Relaxed crystal structures

Sn(SeO3)2 (P-3), relaxed in r2SCAN+rVV10:
{"group": "P-3", "cell": {"a": 4.987, "c": 6.025}, "sites": [["Sn", "1a", 0, 0, 0], ["Se", "2d", "1/3", "2/3", 0.3199], ["O", "6g", 0.3122, 0.3463, 0.2025]]}

PbSeO3 (P21/m), relaxed in r2SCAN+rVV10:
{"group": "P2_1/m", "cell": {"a": 4.532, "b": 5.485, "c": 6.51, "beta": 106.22}, "sites": [["Pb", "2e", 0.3621, 0.25, 0.6997], ["Se", "2e", 0.0868, 0.25, 0.1601], ["O", "2e", 0.7025, 0.25, 0.1236], ["O", "4f", 0.203, 0.0125, 0.3346]]}

TeSeO4 (Pmc21), relaxed in r2SCAN:
{"group": "Pmc2_1", "cell": {"a": 5.27, "b": 4.549, "c": 7.496}, "sites": [["Te", "2a", 0, 0.1099, 0], ["Se", "2b", 0.5, 0.2943, 0.4013], ["O", "2a", 0, 0.209, 0.2398], ["O", "2b", 0.5, 0.3517, 0.945], ["O", "4c", 0.2576, 0.1902, 0.5535]]}

PbSeO4 (I41/a), relaxed in r2SCAN:
{"group": "I4_1/a", "origin": 2, "cell": {"a": 5.271, "c": 12.4}, "sites": [["Se", "4a", 0, 0.25, 0.125], ["Pb", "4b", 0, 0.25, 0.625], ["O", "16f", 0.1173, 0.0168, 0.1987]]}

Tl2Se2O7 (C2/c), relaxed in r2SCAN+rVV10:
{"group": "C2/c", "cell": {"a": 12.79, "b": 7.638, "c": 7.736, "beta": 96.05}, "sites": [["Tl", "8f", 0.1385, 0.3548, 0.8623], ["Se", "8f", 0.1093, 0.1715, 0.3659], ["O", "8f", 0.0584, 0.2996, 0.5025], ["O", "8f", 0.1662, 0.2833, 0.2233], ["O", "8f", 0.1769, 0.0081, 0.4502], ["O", "4e", 0, 0.0554, 0.25]]}

Si2O3Se (Ima2), relaxed in r2SCAN:
{"group": "Ima2", "cell": {"a": 12.097, "b": 7.542, "c": 4.992}, "sites": [["Si", "8c", 0.1041, 0.1284, 0], ["Se", "4b", 0.25, 0.9516, 0.9176], ["O", "4a", 0, 0, 0.9432], ["O", "8c", 0.0986, 0.2001, 0.3051]]}

TeSeO4 (Ima2), relaxed in r2SCAN+rVV10:
{"group": "Ima2", "cell": {"a": 6.724, "b": 12.408, "c": 4.36}, "sites": [["Te", "4b", 0.25, 0.1376, 0], ["Se", "4b", 0.25, 0.8699, 0.2655], ["O", "4b", 0.25, 0.2021, 0.3975], ["O", "4b", 0.25, 1.003, 0.3425], ["O", "8c", 0.4365, 0.8586, -0.0052]]}

PbSeO4 (I41/amd), relaxed in r2SCAN+rVV10:
{"group": "I4_1/amd", "origin": 2, "cell": {"a": 7.515, "c": 6.692}, "sites": [["Pb", "4a", 0, 0.75, 0.125], ["Se", "4b", 0, 0.25, 0.375], ["O", "16h", 0, 0.0764, 0.224]]}

PbSeO4 (C2/c), relaxed in r2SCAN+rVV10:
{"group": "I2/a", "cell": {"a": 5.412, "b": 12.351, "c": 5.077, "beta": 92.77}, "sites": [["Se", "4e", 0.25, 0.1204, 0], ["Pb", "4e", 0.25, 0.6242, 0], ["O", "8f", 0.0234, 0.1931, 0.1128], ["O", "8f", 0.3722, 0.0447, 0.2424]]}
